Relaxed structures: amorphous In30Zn29Sn27Ge14 oxide

A learned potential made each cell by melting and quenching, and DFT then relaxed it at 0 K.

A cell of the glass, with its volume free (Ge5In12O61Sn11Zn11), relaxed in r2SCAN+rVV10:
100
Lattice="10.8476 0 0 0 10.8476 0 0 0 10.8476" pbc="T T T"
In 5.23 0.924 0.064
Zn 1.927 1.396 0.217
Sn 5.006 4.586 0.226
O 0.355 2.514 0.368
O 1.527 10.278 0.385
O 7.045 10.833 0.372
O 6.122 2.802 0.462
O 3.027 4.306 0.586
O 8.966 6.849 0.705
O 0.212 5.16 1.074
Sn 3.075 8.981 1.147
Ge 7.604 6.014 1.419
Sn 9.709 3.469 1.485
O 2.014 7.312 1.485
O 4.826 8.023 1.487
O 10.179 9.194 1.489
O 4.314 10.609 1.485
Sn 10.801 7.207 1.59
In 8.638 0.03 1.75
O 8.177 2.145 2.012
O 2.3 1.694 2.209
In 1.852 3.773 2.177
O 5.83 4.569 2.22
Zn 0.698 10.455 2.318
Ge 6.515 2.872 2.364
O 8.453 4.779 2.396
Ge 3.592 0.691 2.843
O 5.066 1.872 2.768
O 7.183 6.967 2.851
O 2.419 9.914 2.921
In 5.944 8.64 3.013
O 10.188 0.581 3.14
O 10.828 3.325 3.136
O 7.458 10.05 3.344
O 0.122 7.161 3.58
O 2.67 4.694 3.799
In 7.06 5.169 4.125
O 6.84 3.071 4.197
O 3.892 0.437 4.546
Sn 10.453 1.925 4.572
In 1.789 6.365 4.607
O 3.224 7.907 4.679
Zn 5.226 1.907 4.872
Zn 9.622 7.232 4.867
Zn 2.69 9.732 4.965
O 5.925 8.664 5.107
Zn 3.891 4.295 5.202
O 5.37 5.618 5.152
O 1.341 2.346 5.428
Sn 7.564 10.019 5.38
O 8.359 5.971 5.495
O 9.408 3.211 5.709
O 9.15 0.578 5.755
O 6.38 0.757 5.888
O 9.072 8.72 5.92
O 1.249 10.614 5.867
Sn 4.621 7.283 6.038
O 0.309 5.805 6.114
O 3.114 5.795 6.34
O 4.899 3.15 6.466
In 7.784 2.135 6.555
Ge 1.75 1.358 6.844
Sn 9.424 4.914 6.829
In 10.454 10.039 6.978
O 3.394 0.741 7.261
Zn 5.878 4.839 7.326
O 3.758 8.731 7.291
Zn 5.045 10.365 7.348
O 6.994 9.718 7.381
O 7.661 4.004 7.554
In 1.676 4.987 7.59
O 5.862 6.76 7.552
O 2.336 3.01 7.794
In 7.659 7.781 7.922
O 0.354 1.07 7.955
O 9.093 6.387 8.197
Sn 4.188 2.319 8.287
O 10.67 4.24 8.42
O 1.146 9.29 8.488
O 8.236 1.591 8.628
Ge 2.623 8.324 8.627
O 9.324 9.436 8.668
O 5.669 0.752 8.82
O 2.118 6.627 8.832
O 5.327 3.827 9.065
Sn 7.65 10.544 9.306
In 10.19 2.219 9.383
Zn 7.278 3.294 9.521
O 6.987 8.614 9.737
In 9.931 5.706 9.948
O 3.592 8.867 10.007
O 3.508 1.751 10.115
Sn 10.751 9.485 10.202
O 4.32 6.252 10.285
O 8.95 3.787 10.449
O 0.222 7.505 10.395
Zn 5.466 7.732 10.36
O 9.621 0.305 10.573
O 6.793 5.621 10.78
Zn 2.463 6.121 10.788

A cell of the glass, with its volume free (Ge6In12O62Sn10Zn12), relaxed in r2SCAN+rVV10:
102
Lattice="10.9784 0 0 0 10.9784 0 0 0 10.9784" pbc="T T T"
O 8.938 4.067 0.109
O 8.331 8.49 0.061
In 10.877 3.083 0.225
O 1.143 4.89 0.204
O 1.849 7.278 0.168
O 6.282 2.674 0.603
Zn 4.082 7.172 0.63
Sn 1.72 9.37 0.576
O 4.267 4.655 0.945
O 9.419 1.585 1.036
In 8.733 6.214 1.075
Zn 2.661 3.813 1.319
O 3.523 9.015 1.341
Ge 0.891 6.342 1.395
Ge 5.806 4.095 1.486
In 9.662 9.249 1.512
O 1.209 2.642 1.698
O 7.011 5.344 1.817
O 6.238 9.166 1.978
O 10.433 5.584 2.094
O 1.165 10.566 2.114
O 0.435 8.014 2.19
O 3.637 1.864 2.345
O 2.037 5.598 2.613
O 4.572 6.735 2.559
O 8.641 7.623 2.767
O 8.779 10.542 2.776
Sn 1.794 1.27 3.042
Sn 9.321 1.423 3.134
In 6.558 7.099 3.091
O 5.886 3.348 3.171
O 9.481 3.419 3.159
In 4.341 9.455 3.197
Ge 4.911 1.891 3.54
Zn 0.204 4.351 3.576
O 5.671 0.31 3.738
Ge 3.233 6.418 3.65
Zn 1.322 9.292 3.749
Zn 7.279 9.818 3.671
Zn 10.181 7.314 3.976
O 0.04 0.986 4.088
O 1.625 3.03 4.231
O 2.831 8.028 4.172
O 2.788 10.755 4.195
In 7.873 3.933 4.383
O 5.799 8.549 4.466
O 7.987 1.72 4.629
O 7.002 5.791 4.647
O 3.712 5.168 4.809
O 0.098 5.859 4.837
O 0.005 8.833 5.065
O 4.277 2.109 5.167
Zn 6.595 0.58 5.591
O 7.857 9.821 5.612
Zn 0.315 2.042 5.747
Sn 2.852 3.451 5.756
O 9.349 4.035 6.044
In 5.581 5.153 6.018
In 3.217 0.015 6.25
O 6.736 3.439 6.211
In 6.361 8.665 6.515
O 2.104 1.658 6.744
O 1.144 3.913 6.728
Sn 10.719 5.38 6.758
O 5.147 10.465 6.759
Zn 9.148 10.621 6.77
O 9.975 1.383 6.934
Sn 0.556 8.399 6.925
Sn 8.361 2.584 7.059
O 4.084 4.183 7.148
O 5.453 6.886 7.099
O 9.8 7.193 7.124
O 2.342 9.306 7.156
O 7.404 0.844 7.4
O 1.283 6.616 7.648
O 10.31 9.625 8.077
Zn 1.26 2.674 8.346
O 10.445 4.468 8.584
O 7.029 8.531 8.577
In 5.834 0.329 8.672
O 7.765 5.911 8.723
O 4.527 1.857 8.786
Ge 4.307 3.547 8.81
Zn 3.352 8.969 8.896
O 8.145 3.084 9.001
In 9.036 7.975 9.013
Sn 5.827 6.599 9.056
O 2.635 3.817 9.345
O 5.509 4.636 9.412
Ge 8.967 4.85 9.445
In 2.016 5.848 9.435
O 3.788 7.072 9.421
Zn 0.281 10.856 9.417
O 0.215 1.781 9.636
O 4.95 9.8 9.784
O 2.131 10.168 9.792
O 7.237 0.237 10.336
O 9.776 6.392 10.263
Sn 7.937 2.069 10.767
O 10.805 9.545 10.845
O 5.963 7.245 10.949
Sn 6.474 9.254 10.954

A cell of the glass, with its volume free (Ge5In12O61Sn11Zn11), relaxed in r2SCAN+rVV10:
100
Lattice="10.8577 0 0 0 10.8577 0 0 0 10.8577" pbc="T T T"
O 2.929 0.577 0.204
In 9.839 2.824 0.201
O 1.342 9.115 0.206
In 6.651 0.397 0.331
In 9.875 8.971 0.269
Ge 2.257 4.177 0.715
O 8.813 7.259 0.719
O 10.64 1.002 0.917
Zn 6.884 8.321 0.931
O 3.055 5.726 0.952
O 5.314 9.859 1.005
O 8.105 9.945 1.015
O 3.462 2.998 1.207
O 0.58 3.974 1.222
O 5.696 6.91 1.725
O 0.745 6.966 1.661
O 3.304 8.478 1.978
O 6.888 1.431 2.2
O 9.247 2.584 2.321
O 10.351 9.369 2.3
O 8.104 5.079 2.42
In 9.808 6.324 2.404
Sn 1.346 8.763 2.426
In 9.293 0.317 2.458
Zn 4.311 10.298 2.733
Sn 7.41 3.253 2.805
O 5.719 4.362 2.915
In 3.51 6.663 2.932
In 0.154 3.207 3.222
O 2.303 10.39 3.264
Sn 6.659 6.187 3.365
O 2.029 2.459 3.498
In 3.974 3.319 3.479
O 8.251 7.517 3.482
O 4.63 1.368 3.63
O 2.731 4.979 3.747
O 10.502 5.02 3.957
O 5.658 9.816 4.09
Ge 1.784 0.895 4.19
O 10.849 1.023 4.197
O 1.696 7.593 4.158
O 8.232 0.105 4.271
Sn 6.373 0.806 4.421
O 5.043 6.839 4.436
O 7.392 2.741 4.749
Zn 1.274 5.487 4.95
O 10.312 9.021 4.958
Sn 8.797 7.635 5.386
Zn 4.978 8.668 5.361
O 7.397 5.905 5.451
O 4.806 3.866 5.551
O 2.802 0.869 5.657
In 9.639 10.82 5.772
Sn 1.175 8.483 5.933
O 10.478 6.771 6.005
Zn 7.979 4.118 6.087
Zn 5.262 5.792 6.142
O 3.199 8.709 6.159
O 5.729 1.06 6.475
O 0.764 2.305 6.615
O 8.134 9.051 6.599
Ge 5.231 2.748 6.798
O 0.708 10.367 6.761
O 1.363 4.984 6.855
Ge 1.767 0.906 7.059
O 5.621 7.91 7.091
O 9.057 1.368 7.228
O 9.531 4.225 7.337
Ge 10.248 2.651 7.649
O 6.69 3.492 7.584
O 4.106 5.884 7.698
Sn 10.809 6.044 7.823
O 1.428 7.646 7.777
O 3.909 2.776 7.949
Zn 2.832 4.442 7.913
Sn 3.598 7.83 7.948
Zn 5.431 10.843 8.136
O 8.793 6.888 8.305
Sn 7.231 8.201 8.263
O 2.282 0.919 8.693
O 4.097 9.641 8.745
Zn 8.719 0.299 8.87
O 7.069 10.094 8.973
O 10.749 2.293 9.27
O 10.155 10.048 9.405
Sn 6.882 3.227 9.568
O 5.504 1.488 9.685
O 2.365 3.778 9.819
O 0.115 5.952 9.782
O 3.378 7.399 9.945
Sn 3.632 2.177 10.036
O 6.466 7.402 9.958
Zn 8.88 6.071 10.092
In 0.937 0.284 10.218
O 8.059 1.691 10.182
O 5.293 4.128 10.255
O 8.393 4.257 10.378
In 4.946 6.108 10.701
Zn 1.524 6.989 10.676
In 3.573 9.412 10.79

A cell of the glass, with its volume free (Ge6In12O62Sn10Zn12), relaxed in r2SCAN+rVV10:
102
Lattice="10.9674 0 0 0 10.9674 0 0 0 10.9674" pbc="T T T"
O 1.401 1.358 0.104
Sn 5.708 10.512 0.347
Sn 8.292 2.446 0.361
O 6.398 1.416 0.493
Zn 4.64 2.363 0.483
In 0.471 4.733 0.602
O 4.724 6.643 0.589
O 6.526 8.764 0.569
Zn 2.44 9.903 0.95
O 9.604 1.062 0.996
Sn 6.238 5.25 1.129
O 9.537 8.849 1.053
O 2.47 5.247 1.189
Sn 0.24 7.865 1.61
Ge 1.656 1.935 1.717
O 7.575 3.773 1.688
Zn 7.895 8.024 1.701
O 3.426 2.361 1.941
O 2.209 8.196 1.888
O 0.68 3.269 2.247
O 4.882 10.806 2.19
Sn 3.487 6.638 2.321
O 10.678 5.994 2.356
O 7.424 6.346 2.499
In 9.325 10.601 2.467
O 2.069 0.407 2.605
Zn 8.849 5.013 2.726
O 4.915 5.074 2.681
O 7.679 9.526 3.03
Ge 3.783 0.837 3.206
O 4.837 7.75 3.213
O 10.957 9.309 3.164
Zn 4.021 3.73 3.553
In 5.623 9.551 3.718
O 9.505 1.106 3.887
In 0.68 4.74 4.012
O 2.4 6.136 3.976
O 4.771 2.038 4.081
Zn 6.253 6.736 4.11
O 9.582 4.296 4.341
O 2.388 3.374 4.599
O 3.953 10.641 4.569
Ge 0.424 9.528 4.84
O 7.064 0.331 5.01
Zn 8.141 9.533 5.064
Ge 8.414 1.521 5.158
O 6.568 8.444 5.195
O 1.042 0.12 5.406
O 7.466 2.954 5.478
O 6.33 5.422 5.46
O 1.766 8.647 5.561
O 8.844 6.642 5.833
O 9.915 9.343 5.779
In 5.366 1.146 5.924
Sn 8.275 4.765 5.88
O 0.749 5.617 5.935
Sn 2.384 6.789 5.982
Zn 2.793 10.347 6.212
Ge 2.835 3.46 6.3
O 4.224 7.523 6.289
O 9.244 1.269 6.709
O 3.434 5.089 6.659
O 4.207 2.562 6.943
Zn 5.663 8.898 6.859
Sn 5.293 6.005 7.12
O 4.549 10.454 7.083
In 0.002 0.199 7.232
O 1.405 3.155 7.261
O 7.732 9.776 7.268
In 8.769 7.926 7.391
O 9.328 4.298 7.657
O 6.512 1.376 7.794
O 6.354 4.516 7.881
In 0.363 5.072 7.902
O 6.652 7.436 7.922
O 2.045 0.224 8.053
O 1.622 6.957 8.081
Zn 9.1 2.446 8.28
O 10.35 9.492 8.51
Ge 7.303 10.906 8.502
O 9.863 6.705 8.748
Sn 5.689 2.958 8.814
O 10.748 1.535 8.912
O 4.402 6.488 8.912
Zn 3.848 10.866 8.862
In 1.839 2.148 9.108
Sn 0.435 7.98 9.308
O 5.977 10.071 9.333
Zn 8.582 5.098 9.503
O 4.075 1.919 9.561
O 7.628 3.06 9.551
O 8.422 0.429 9.727
O 1.585 4.286 9.678
In 5.946 7.546 9.926
In 3.361 5.404 10.275
In 10.445 10.95 10.312
O 7.34 6.09 10.611
O 5.137 4.068 10.654
O 3.822 10.28 10.714
O 9.698 3.927 10.793
O 0.854 9.426 10.796
O 0.547 6.777 10.889

A cell of the glass, with its volume free (Ge6In12O63Sn11Zn11), relaxed in r2SCAN+rVV10:
103
Lattice="10.8775 0 0 0 10.8775 0 0 0 10.8775" pbc="T T T"
In 3.701 10.731 0.096
O 8.221 9.468 0.217
O 1.574 9.864 0.22
O 2.203 1.359 0.571
Zn 8.691 2.646 0.56
O 10.422 8.085 0.772
O 7.156 3.94 0.988
O 5.472 9.922 1.032
O 1.54 3.859 1.363
O 7.981 6.524 1.36
O 7.594 1.202 1.484
O 10.585 5.494 1.543
In 3.591 4.246 1.741
Zn 5.971 6.612 1.677
O 10.589 1.079 1.766
O 1.904 7.559 1.831
Sn 8.527 8.432 1.891
Sn 1.346 10.812 1.994
O 4.652 2.497 2.279
O 3.376 10.606 2.295
Zn 6.539 2.738 2.42
O 9.409 3.233 2.446
Zn 8.707 5.06 2.437
O 4.409 5.99 2.44
Ge 0.317 6.942 2.411
O 6.64 8.254 2.728
Sn 0.473 2.99 2.85
Ge 5.361 9.511 2.755
Sn 8.926 1.07 2.996
O 8.712 9.991 3.174
O 1.861 1.638 3.334
O 9.75 7.575 3.29
Zn 3.15 7.127 3.434
Sn 3.853 1.245 3.611
O 0.726 9.862 3.649
O 5.573 0.008 3.938
O 1.192 6.605 3.945
O 4.255 8.676 3.909
O 7.585 2.229 4.027
O 2.965 4.165 4.004
O 10.285 1.594 4.448
O 8.398 5.191 4.43
O 0.257 4.049 4.578
In 9.9 9.259 4.749
Zn 1.09 0.493 4.944
O 4.764 2.292 5.118
O 3.016 0.239 5.207
Ge 4.108 3.899 5.346
In 9.284 3.307 5.373
Sn 1.645 5.271 5.354
O 3.395 6.533 5.4
O 5.575 4.803 5.527
Zn 5.338 6.724 5.64
In 6.684 1.293 5.663
Sn 4.435 9.781 5.724
O 8.398 10.817 5.78
Ge 8.527 6.145 5.888
O 8.986 7.884 6.046
O 6.012 8.533 5.959
O 0.158 10.291 6.425
O 2.854 4.074 6.622
O 7.707 2.835 6.745
O 5.421 0.227 6.904
O 9.525 5.068 6.879
O 7.063 6.391 6.878
O 1.129 6.299 6.997
O 3.192 9.057 7.125
Zn 6.412 4.297 7.246
Zn 2.801 7.209 7.151
Sn 9.523 0.489 7.337
O 10.272 2.316 7.349
Sn 7.419 8.463 7.463
In 1.589 10.001 7.971
Zn 4.439 1.326 8.138
O 4.966 3.222 8.173
Zn 10.538 6.449 8.194
O 4.157 6.416 8.361
O 8.369 10.079 8.376
In 9.067 3.481 8.602
O 2.587 0.793 8.722
In 3.328 4.485 8.812
O 8.781 7.505 8.808
O 5.96 8.779 8.807
O 7.306 4.555 9.024
O 0.701 8.316 8.954
O 10.765 0.212 9.102
O 1.519 3.642 9.382
Ge 4.899 7.574 9.499
O 7.845 1.934 9.702
O 10.004 5.254 9.711
In 9.802 9.173 9.814
Sn 1.101 1.736 9.857
O 5.179 1.021 10.014
In 6.012 3.185 10.135
In 7.972 6.117 10.189
O 3.559 8.497 10.205
O 1.729 5.942 10.327
In 6.966 0.117 10.588
O 10.411 2.937 10.562
O 5.927 6.696 10.59
O 4.245 4.132 10.668
Ge 0.533 4.632 10.794
Sn 1.654 7.886 10.757

A cell of the glass, with its volume free (Ge5In12O62Sn11Zn12), relaxed in r2SCAN+rVV10:
102
Lattice="10.8365 0 0 0 10.8365 0 0 0 10.8365" pbc="T T T"
O 6.238 6.214 0.118
In 10.363 1.62 0.244
Zn 10.082 8.741 0.247
O 1.323 0.609 0.378
O 8.425 2.319 0.561
O 5.381 3.093 0.635
O 6.607 0.254 0.679
Sn 1.491 6.352 0.733
O 1.247 8.418 0.738
O 9.515 10.542 0.802
O 4.675 8.168 0.979
O 2.872 3.543 1.409
Zn 8.558 3.923 1.443
Sn 7.645 7.071 1.42
In 4.847 10.206 1.521
Ge 8.017 10.674 1.634
O 9.582 7.474 1.66
O 0.314 5.181 1.86
Zn 1.45 0.558 2.301
O 10.799 2.06 2.347
O 7.394 9.137 2.285
O 2.565 6.792 2.369
Sn 4.538 3.056 2.517
O 8.335 5.306 2.617
O 2.894 10.16 2.597
Zn 1.776 8.599 2.727
In 1.319 3.603 2.835
In 4.501 7.209 2.882
O 8.267 0.787 3.144
O 5.203 1.024 3.074
O 6.561 6.908 3.229
O 6.383 3.318 3.395
O 4.409 5.016 3.41
In 10.142 6.381 3.383
O 2.958 2.355 3.639
O 0.229 10.488 3.636
O 5.049 9.162 3.676
Zn 7.021 5.016 4.109
O 0.741 7.755 4.098
Sn 10.042 1.31 4.238
Zn 3.907 10.744 4.165
Sn 6.754 1.605 4.344
Sn 6.955 8.766 4.284
O 1.69 4.917 4.506
O 8.893 8.214 4.554
Ge 3.334 5.384 4.796
O 0.418 2.73 4.864
O 8.516 2.442 5.096
O 3.87 7.01 5.128
Sn 10.708 9.126 5.198
O 9.71 5.504 5.251
O 6.919 10.586 5.29
In 2.374 2.549 5.617
O 2.961 0.581 5.676
O 10.107 0.061 5.964
O 3.804 4.181 6.017
O 6.651 7.701 5.975
O 7.105 4.691 6.147
O 5.797 1.991 6.161
Zn 0.434 4.81 6.185
In 8.537 6.796 6.353
O 1.697 9.082 6.531
In 4.824 7.589 6.922
O 4.594 9.746 6.921
Sn 8.298 3.223 7.001
O 10.047 8.24 6.972
Ge 2.884 10.268 6.987
Sn 6.394 0.26 7.205
O 1.646 6.042 7.167
O 1.532 3.39 7.278
In 5.352 3.872 7.338
O 8.105 1.34 7.634
O 9.731 4.394 7.883
O 7.729 9.676 8.047
In 9.693 10.468 7.963
Zn 2.748 4.829 8.113
In 0.96 7.675 8.118
O 4.641 5.923 8.227
O 2.348 0.324 8.425
O 7.915 6.737 8.357
Zn 0.882 2.246 8.528
O 6.972 3.604 8.676
O 3.843 3.234 8.819
O 5.637 0.972 8.862
O 5.621 8.331 8.93
O 10.307 1.213 9.039
Ge 7.365 8.266 9.032
O 2.863 8.261 9.191
O 0.179 9.291 9.309
Zn 3.826 1.329 9.382
Zn 7.204 5.309 9.532
Ge 10.228 4.75 9.608
O 0.339 6.261 9.803
Sn 4.473 7.162 10.087
O 0.444 3.468 10.171
Sn 2.011 9.868 10.215
In 6.736 2.023 10.267
O 3.073 5.745 10.451
Zn 3.785 3.896 10.631
O 8.817 5.026 10.601
O 8.058 8.37 10.613
O 3.792 10.714 10.659
